Relaxed surfaces of WNb4Si3 (I4/mcm)

Miller indices refer to the conventional cell with roughly a = 6.5 Å, c = 11.8 Å. A slab's termination, or an adsorbate's site, needn't be the most stable one. Unless it was free, the lattice is the bulk crystal's, which may come from another functional.

A (001) slab (16 Nb, 12 Si and 4 W atoms), relaxed in r2SCAN with the first 16 atoms held:
32
Lattice="6.4986 0 0 0 6.4986 0 0 0 25.475" pbc="T T F"
Si 0 0 6.413
Si 3.249 3.249 6.413
Nb 4.364 1.114 7.4
Nb 1.114 2.135 7.4
Nb 5.384 4.364 7.4
Nb 2.135 5.384 7.4
W 0 0 9.114
Si 2.402 0.847 9.114
Si 5.651 2.402 9.114
W 3.249 3.249 9.114
Si 0.847 4.097 9.114
Si 4.097 5.651 9.114
Nb 4.334 1.085 10.886
Nb 1.085 2.165 10.886
Nb 5.414 4.334 10.886
Nb 2.165 5.414 10.886
Si 0 0 12.093
Si 3.249 3.249 12.093
Nb 2.16 1.09 13.293
Nb 5.409 2.16 13.293
Nb 1.09 4.339 13.293
Nb 4.339 5.409 13.293
Si 4.084 0.834 15.066
Si 0.834 2.415 15.066
Si 5.664 4.084 15.066
Si 2.415 5.664 15.066
W 0 0 15.17
W 3.249 3.249 15.17
Nb 2.143 1.107 16.711
Nb 5.392 2.143 16.711
Nb 1.107 4.356 16.711
Nb 4.356 5.392 16.711

A (001) slab (16 Nb, 12 Si and 4 W atoms), relaxed in r2SCAN with the first 16 atoms held:
32
Lattice="6.4986 0 0 0 6.4986 0 0 0 25.475" pbc="T T F"
Nb 2.144 1.105 6.268
Nb 5.393 2.144 6.268
Nb 1.105 4.355 6.268
Nb 4.355 5.393 6.268
W 0 0 7.81
W 3.249 3.249 7.81
Si 4.085 0.836 7.912
Si 0.836 2.413 7.912
Si 5.663 4.085 7.912
Si 2.413 5.663 7.912
Nb 2.165 1.085 9.684
Nb 5.414 2.165 9.684
Nb 1.085 4.334 9.684
Nb 4.334 5.414 9.684
Si 0 0 10.886
Si 3.249 3.249 10.886
Nb 4.328 1.079 12.093
Nb 1.079 2.171 12.093
Nb 5.42 4.328 12.093
Nb 2.171 5.42 12.093
W 0 0 13.81
W 3.249 3.249 13.81
Si 2.417 0.832 13.872
Si 5.666 2.417 13.872
Si 0.832 4.082 13.872
Si 4.082 5.666 13.872
Nb 4.373 1.123 15.565
Nb 1.123 2.126 15.565
Nb 5.375 4.373 15.565
Nb 2.126 5.375 15.565
Si 0 0 16.536
Si 3.249 3.249 16.536

A (001) slab with O added as an adsorbate (16 Nb, 1 O, 12 Si and 4 W atoms), relaxed in r2SCAN with the first 16 atoms held:
33
Lattice="6.4986 0 0 0 6.4986 0 0 0 25.475" pbc="T T F"
Si 0 0 6.413
Si 3.249 3.249 6.413
Nb 4.364 1.114 7.4
Nb 1.114 2.135 7.4
Nb 5.384 4.364 7.4
Nb 2.135 5.384 7.4
W 0 0 9.114
Si 2.402 0.847 9.114
Si 5.651 2.402 9.114
W 3.249 3.249 9.114
Si 0.847 4.097 9.114
Si 4.097 5.651 9.114
Nb 4.334 1.085 10.886
Nb 1.085 2.165 10.886
Nb 5.414 4.334 10.886
Nb 2.165 5.414 10.886
Si 3.252 3.241 12.091
Si 0.008 6.496 12.091
Nb 2.133 1.115 13.329
Nb 5.409 2.142 13.297
Nb 1.108 4.34 13.297
Nb 4.31 5.439 13.255
Si 5.638 4.11 14.918
Si 4.107 0.822 15.063
Si 2.427 5.641 15.064
W 0.023 0.008 15.166
Si 0.813 2.436 15.18
W 3.242 3.226 15.165
Nb 2.199 1.053 16.713
Nb 5.245 2.352 16.778
Nb 0.897 4.502 16.778
Nb 4.4 5.346 16.753
O 5.677 4.071 17.861

A (001) slab with O added as an adsorbate (16 Nb, 1 O, 12 Si and 4 W atoms), relaxed in r2SCAN with the first 16 atoms held:
33
Lattice="6.4986 0 0 0 6.4986 0 0 0 25.475" pbc="T T F"
Si 0 0 6.413
Si 3.249 3.249 6.413
Nb 4.364 1.114 7.4
Nb 1.114 2.135 7.4
Nb 5.384 4.364 7.4
Nb 2.135 5.384 7.4
W 0 0 9.114
Si 2.402 0.847 9.114
Si 5.651 2.402 9.114
W 3.249 3.249 9.114
Si 0.847 4.097 9.114
Si 4.097 5.651 9.114
Nb 4.334 1.085 10.886
Nb 1.085 2.165 10.886
Nb 5.414 4.334 10.886
Nb 2.165 5.414 10.886
Si 0 0 12.094
Si 3.249 3.249 12.094
Nb 2.151 1.098 13.298
Nb 5.405 2.156 13.298
Nb 1.093 4.343 13.298
Nb 4.348 5.4 13.298
Si 4.093 0.844 15.009
Si 2.406 5.655 15.009
Si 0.847 2.402 15.067
Si 5.651 4.097 15.067
W 0 0 15.212
W 3.249 3.249 15.212
Nb 2.229 1.02 16.703
Nb 4.27 5.478 16.703
Nb 5.417 2.168 16.793
Nb 1.082 4.331 16.793
O 0 3.249 18.043
